Relaxed structures from a DFT study of these cases:
- bulk wurtzite AlN; stress-free
- bulk rutile IrO2; stress-free
- a shorted capacitor of wurtzite AlN (0001) between O-ended IrO2(100) electrodes; 8 cation planes thick, rutile IrO2 strained to fit the film, single domain

They can include metastable forms, forms that only their symmetry keeps from distorting, and reference structures, such as a clean host or a free molecule. Many lattices were held, and may come from another functional. Learned potentials proposed many of the starting structures, and made any amorphous part.

An electrode's bulk crystal (IrO2), relaxed in r2SCAN+rVV10 with the lattice free:
{"group": "P4_2/mnm", "cell": {"a": 4.493, "c": 3.176}, "sites": [["Ir", "2a", 0, 0, 0], ["O", "4f", 0.1912, 0.8088, 0.5]]}

A periodic stack of film and electrode (80 Al, 30 Ir, 80 N and 60 O atoms), relaxed in r2SCAN+rVV10 with its third lattice vector free:
250
Lattice="0 5.3705 0 -15.5034 0 0 5.1499 -0.5877 31.9731" pbc="T T T"
Al -9.201 0.103 0.098
Al -4.621 2.551 0.061
Al -10.684 2.688 0.163
Al -7.653 2.685 0.153
N -12.426 0.003 1.744
N -1.62 2.61 1.711
N -0.005 0.005 1.804
N -13.943 2.667 1.817
N -6.219 -0.01 1.907
N -4.664 2.628 1.923
N -3.142 5.281 1.865
N -9.238 -0.011 1.969
N -10.774 2.723 2
N -7.718 2.686 1.996
Al -0.05 3.538 2.306
Al -13.943 0.873 2.394
Al -10.873 0.869 2.41
Al -1.571 0.863 2.378
Al -12.41 3.609 2.403
Al -4.652 0.839 2.499
Al -3.081 3.502 2.453
Al -6.168 3.583 2.538
Al -7.725 0.89 2.567
Al -9.257 3.599 2.594
N -13.955 0.875 4.305
N -10.859 0.872 4.339
N -1.557 0.866 4.297
N -3.092 3.542 4.348
N -12.412 3.575 4.32
N -0.018 3.551 4.256
N -7.737 0.887 4.437
N -4.646 0.863 4.384
N -6.182 3.569 4.414
N -9.283 3.574 4.451
Al -12.413 -0.015 4.918
Al -3.081 -0.035 4.927
Al 0 -0.034 4.87
Al -1.533 2.65 4.903
Al -13.967 2.67 4.876
Al -10.872 2.667 4.925
Al -9.316 0.004 4.979
Al -6.189 -0.016 4.999
Al -7.737 2.677 5.006
Al -4.63 2.655 4.962
N -12.408 -0.018 6.822
N -3.088 -0.027 6.826
N 0.004 -0.028 6.79
N -13.957 2.666 6.794
N -10.864 2.667 6.832
N -1.537 2.657 6.809
N -9.31 -0.007 6.868
N -6.194 -0.019 6.88
N -7.746 2.67 6.885
N -4.638 2.66 6.851
Al -13.957 0.879 7.394
Al -10.868 0.883 7.427
Al -7.755 0.876 7.449
Al -4.632 0.87 7.429
Al -1.534 0.869 7.397
Al -12.413 3.563 7.406
Al -9.316 3.564 7.427
Al -6.189 3.556 7.442
Al -3.081 3.554 7.411
Al 0.009 3.56 7.395
N -13.952 0.881 9.306
N -10.863 0.879 9.325
N -7.755 0.871 9.341
N -4.635 0.871 9.321
N -1.537 0.874 9.299
N -12.406 3.564 9.312
N -9.311 3.56 9.327
N -6.191 3.553 9.327
N -3.086 3.559 9.308
N 0.012 3.563 9.302
Al -12.407 -0.021 9.907
Al -9.317 -0.021 9.911
Al -6.193 -0.025 9.892
Al -3.083 -0.022 9.892
Al 0.008 -0.02 9.892
Al -10.861 2.667 9.912
Al -7.754 2.67 9.901
Al -4.637 2.664 9.895
Al -1.535 2.663 9.882
Al 1.558 2.667 9.906
N -12.404 -0.024 11.813
N -9.322 -0.023 11.812
N -6.189 -0.03 11.778
N -3.082 -0.021 11.794
N 0.004 -0.019 11.795
N -10.859 2.663 11.814
N -7.748 2.67 11.794
N -4.635 2.662 11.789
N -1.539 2.666 11.776
N 1.562 2.668 11.818
Al -7.746 0.866 12.343
Al -10.866 0.881 12.417
Al -4.647 0.869 12.352
Al -1.538 0.89 12.372
Al 1.553 0.871 12.392
Al -12.389 3.566 12.424
Al -9.304 3.55 12.394
Al -6.189 3.555 12.378
Al -3.085 3.555 12.363
Al 0 3.56 12.38
N -7.735 0.848 14.207
N -4.637 0.86 14.246
N -10.882 0.89 14.337
N -1.55 0.91 14.281
N 1.534 0.868 14.288
N -9.295 3.539 14.288
N -6.167 3.544 14.276
N -3.081 3.569 14.267
N -0.013 3.559 14.275
N -12.384 3.575 14.351
Al -9.278 -0.016 14.826
Al -6.202 -0.019 14.845
Al -3.087 -0.012 14.768
Al -7.728 2.613 14.834
Al -4.611 2.636 14.844
Al -12.441 0.001 14.938
Al -0.021 -0.027 14.855
Al -1.556 2.692 14.914
Al 1.54 2.664 14.855
Al -10.821 2.677 14.959
O -3.042 0.004 16.631
N -9.287 -0.001 16.661
N -6.153 -0.042 16.725
N -0.094 -0.046 16.729
N -7.674 2.549 16.679
N -4.534 2.578 16.731
N 1.521 2.661 16.712
N -12.52 0.019 16.913
N -1.601 2.753 16.854
N -10.791 2.681 16.961
Al -6.153 3.496 17.192
Al -10.82 0.791 17.323
Al -9.085 3.622 17.346
Al -4.629 0.796 17.411
Al 1.329 0.946 17.405
Al -12.458 3.526 17.38
Al 0.018 3.579 17.427
Al -7.743 0.743 17.524
Al -1.472 0.972 17.471
Al -3.165 3.65 17.485
O -8.048 4.391 18.634
O 0.13 1.483 18.835
N -5.461 3.622 18.948
O -10.608 0.108 18.994
O -7.872 1.659 19.139
O 2.605 3.405 19.103
Ir -4.269 4.934 19.6
Ir 0.682 3.232 19.81
Ir -1.898 1.222 19.883
Ir -7.026 3.334 19.987
Ir -12.231 -0.329 20.063
Ir -9.644 1.493 20.098
O -3.648 1.177 20.633
O -1.094 2.997 20.594
O 1.439 4.805 20.777
O -6.21 4.93 20.773
O -11.469 1.333 20.87
O -8.833 3.076 20.923
O -1.043 0.276 21.423
O -8.806 0.371 21.42
O -6.193 2.17 21.392
O -3.572 3.855 21.404
O 1.493 2.119 21.488
O -11.443 3.972 21.479
Ir -6.987 0.53 22.223
Ir -4.359 2.219 22.184
Ir -1.771 3.953 22.183
Ir 0.756 0.471 22.259
Ir 3.264 2.339 22.324
Ir -9.631 4.154 22.31
O -2.531 2.315 23.036
O -5.174 0.622 23.054
O 0 4.183 23.095
O -7.795 4.302 23.098
O 2.528 0.7 23.156
O -10.423 2.551 23.16
O -5.136 3.281 23.638
O -2.508 -0.336 23.677
O -10.441 -0.142 23.733
O -7.823 1.589 23.655
O 0.027 1.53 23.764
O 2.516 3.404 23.787
Ir -9.617 1.45 24.547
Ir -6.977 3.171 24.475
Ir -4.339 4.898 24.473
Ir 3.284 -0.339 24.616
Ir -1.768 1.316 24.567
Ir 0.74 3.193 24.63
O -3.569 1.126 25.337
O -8.786 3.067 25.32
O -6.147 4.765 25.287
O 4.07 1.3 25.422
O -1.048 2.967 25.46
O 1.474 4.854 25.475
O -8.803 0.335 25.917
O -6.176 2.044 25.851
O -3.554 3.852 25.949
O 4.082 3.965 26.038
O -1.018 0.326 26.123
O 1.507 2.196 26.147
Ir -6.963 0.447 26.709
Ir -4.387 2.214 26.716
Ir -9.594 4.101 26.79
Ir 3.353 2.355 26.923
Ir -1.793 4.044 26.936
Ir 0.763 0.571 27.022
O -7.739 4.171 27.428
O -10.265 2.382 27.546
O -5.163 0.594 27.596
O 2.631 0.66 27.677
O -2.683 2.364 27.687
O 0.041 4.229 27.792
O -5.266 3.281 28.031
O -7.763 1.407 28.179
O -10.308 -0.296 28.325
O -2.539 -0.331 28.45
O 2.717 3.418 28.472
O 0.194 1.555 28.56
Ir -7.073 3.081 28.94
Ir -4.35 4.681 29.114
Ir -9.548 1.369 29.16
Ir 3.343 -0.212 29.302
Ir 0.955 3.253 29.291
Ir -2.817 1.469 29.475
N -8.797 2.963 29.732
O 4.063 1.614 29.77
O -6.4 4.755 29.783
O -0.905 3.309 30.136
N -3.72 3.078 30.151
N -6.5 2.372 30.53
N -8.915 0.387 31.14
N 1.881 2.841 31.19
N 3.46 -0.027 31.347
N -2.578 0.422 31.411
Al -7.182 -0.451 31.501
Al 3.554 1.954 31.543
N -4.011 3.084 31.539
O 0.476 0.226 31.595
N -7.146 2.912 31.607
N -0.96 3.001 31.592
O 5.071 2.973 31.731
O -5.578 0.36 31.912
Al -8.885 2.099 31.902
Al -10.355 4.746 31.881
Al -1.085 -0.556 31.96
Al 1.939 4.566 31.96
